Relaxed structures from a DFT study of a free-standing 0.67 nm thick (110) film of Rh (Fm-3m); 5 atomic layers, with 9.8 H atoms/nm² adsorbed in an ordered layer on the top face

They can include metastable forms, forms that only their symmetry keeps from distorting, and reference structures, such as a clean host or a free molecule. Many lattices were held, and may come from another functional.

A film (1 H and 5 Rh atoms), relaxed in PBEsol:
6
Lattice="2.6902 0 0 0 3.8045 0 0 0 20.4" pbc="T T F"
Rh 0.009 0.067 7.628
Rh 1.353 1.971 8.795
Rh 0.006 0.07 10.17
Rh 1.349 2.003 11.518
Rh 0.002 0.072 12.74
H 1.348 1.227 13.215

A film (1 H and 5 Rh atoms), relaxed in r2SCAN:
6
Lattice="2.6902 0 0 0 3.8045 0 0 0 20.4" pbc="T T F"
Rh 0.23 0.198 7.798
Rh 1.575 2.102 8.971
Rh 0.23 0.201 10.367
Rh 1.575 2.069 11.734
Rh 0.23 0.204 12.966
H 1.575 2.853 13.427

A film (1 H and 5 Rh atoms, net moment 1 μB), relaxed in r2SCAN:
6
Lattice="2.6902 0 0 0 3.8045 0 0 0 20.4" pbc="T T F"
Rh 0.23 0.201 7.794
Rh 1.575 2.106 8.96
Rh 0.23 0.203 10.371
Rh 1.575 2.06 11.735
Rh 0.23 0.196 12.965
H 1.575 2.862 13.439

A film (1 H and 5 Rh atoms), relaxed in PBEsol:
6
Lattice="2.6902 0 0 0 3.8045 0 0 0 20.4" pbc="T T F"
Rh 0.008 3.753 7.69
Rh 1.353 1.851 8.857
Rh 0.008 3.753 10.227
Rh 1.353 1.851 11.598
Rh 0.008 3.753 12.791
H 0.008 1.851 13.033

A film (1 H and 5 Rh atoms), relaxed in r2SCAN:
6
Lattice="2.6902 0 0 0 3.8045 0 0 0 20.4" pbc="T T F"
Rh 0.008 3.753 7.659
Rh 1.353 1.851 8.833
Rh 0.008 3.753 10.225
Rh 1.353 1.851 11.614
Rh 0.008 3.753 12.82
H 0.008 1.851 13.045

A film (1 H and 5 Rh atoms, net moment 1 μB), relaxed in r2SCAN:
6
Lattice="2.6902 0 0 0 3.8045 0 0 0 20.4" pbc="T T F"
Rh 0.008 3.753 7.656
Rh 1.353 1.851 8.83
Rh 0.008 3.753 10.231
Rh 1.353 1.851 11.614
Rh 0.008 3.753 12.82
H 0.008 1.851 13.044
